Relaxed structures: In0.1875Ga0.8125As/In0.375Ga0.625As0.875P0.125 on GaAs(001)

Each layer is strained to the substrate's lattice, and an alloy is one quasirandom cell.

Bulk In0.375Ga0.625As0.875P0.125, strained in its (001) plane (14 As, 10 Ga, 6 In and 2 P atoms), relaxed in r2SCAN+rVV10:
32
Lattice="7.9917 0 0 0 7.9917 0 0 0 11.8437" pbc="T T T"
In 0.006 4.042 0.77
Ga 3.988 4.042 0.785
In 0.006 7.93 0.779
In 3.992 7.942 0.784
As 2.096 4.017 2.308
As 5.894 4.016 2.307
As 1.998 7.983 2.424
As 5.995 7.984 2.428
Ga 2.029 2.037 3.761
Ga 5.958 2.039 3.783
Ga 2.029 5.965 3.759
Ga 5.959 5.964 3.776
As 0.01 5.898 5.103
As 0.012 2.107 5.151
As 3.981 5.992 5.208
As 3.978 1.998 5.256
Ga 0.051 4.037 6.639
Ga 3.951 4.028 6.644
In 0.038 7.968 6.652
Ga 3.949 7.955 6.655
P 2.004 4.085 8.004
As 5.995 4.079 8
P 2.106 7.896 8.112
As 5.884 7.902 8.116
In 2.044 2.028 9.493
Ga 2.038 5.956 9.477
In 5.954 2.033 9.58
Ga 5.958 5.95 9.557
As 0.019 5.987 10.882
As 3.979 5.888 11.011
As 0.027 1.987 11.083
As 3.972 2.101 11.212

A superlattice of the two layers (46 As, 35 Ga, 13 In and 2 P atoms), relaxed in r2SCAN:
96
Lattice="7.9917 0 0 0 7.9917 0 0 0 35.196" pbc="T T T"
Ga 4 0.01 0.723
In 7.991 0.014 0.727
Ga 4 3.988 0.734
Ga 7.991 3.989 0.766
As 2.107 0.007 2.233
As 5.888 0.008 2.239
As 2.024 3.991 2.17
As 5.971 3.99 2.175
Ga 2.056 2.011 3.618
Ga 5.939 2.012 3.622
Ga 2.056 5.983 3.608
Ga 5.939 5.983 3.61
As 0.002 1.998 4.918
As 0.002 5.995 4.91
As 3.996 2.009 5.129
As 3.997 5.984 5.122
In 0.001 3.999 6.544
In 0.001 7.99 6.544
Ga 3.996 3.998 6.556
Ga 3.997 7.991 6.56
As 2.089 0 8.081
As 5.905 0 8.081
As 2.1 3.997 8.065
As 5.893 3.997 8.065
Ga 2.051 2.008 9.479
Ga 5.942 2.008 9.48
Ga 2.051 5.984 9.479
Ga 5.942 5.984 9.48
As 0.001 2.073 10.817
As 0.001 5.919 10.815
As 3.995 1.994 10.965
As 3.995 5.998 10.963
Ga 0.001 3.997 12.311
Ga 3.995 3.997 12.368
In 0.001 7.991 12.374
Ga 3.994 7.991 12.384
As 1.988 3.999 13.764
As 6.003 3.999 13.758
As 2.1 7.989 13.896
As 5.891 7.989 13.891
Ga 2.028 2.038 15.236
Ga 5.96 2.039 15.228
Ga 2.027 5.955 15.247
Ga 5.96 5.954 15.239
As 7.986 2 16.575
As 7.986 5.99 16.594
As 3.998 2.108 16.689
As 3.998 5.888 16.706
In 4.002 0.01 18.223
In 7.981 0.008 18.225
Ga 3.998 3.989 18.231
In 7.981 3.985 18.227
As 2.095 3.983 19.744
As 5.888 3.983 19.768
As 1.997 0.018 19.853
As 5.989 0.019 19.883
Ga 2.027 2.034 21.227
Ga 2.026 5.965 21.167
Ga 5.954 5.964 21.202
Ga 5.952 2.036 21.264
As 0.01 5.897 22.53
As 0.011 2.106 22.613
As 3.973 5.991 22.635
As 3.971 1.997 22.723
Ga 0.051 4.043 24.087
Ga 3.947 4.036 24.092
Ga 3.946 7.946 24.102
In 0.036 7.96 24.096
As 5.993 4.082 25.448
P 2.002 4.088 25.451
P 2.103 7.894 25.557
As 5.882 7.899 25.562
In 2.045 2.027 26.939
Ga 2.038 5.958 26.92
In 5.954 2.032 27.031
Ga 5.957 5.951 27.005
As 0.023 5.987 28.321
As 0.031 1.982 28.534
As 3.976 5.888 28.453
As 3.969 2.097 28.665
In 0.016 4.047 30.054
Ga 3.986 4.048 30.075
In 0.015 7.919 30.069
In 3.986 7.933 30.08
As 2.097 4.032 31.605
As 5.901 4.029 31.579
As 1.996 7.967 31.733
As 6.001 7.967 31.707
Ga 2.029 2.042 33.037
Ga 5.967 2.041 33.022
Ga 2.029 5.958 33.097
Ga 5.966 5.958 33.077
As 7.99 2.116 34.403
As 7.989 5.882 34.444
As 4.002 2.006 34.492
As 4.003 5.988 34.533
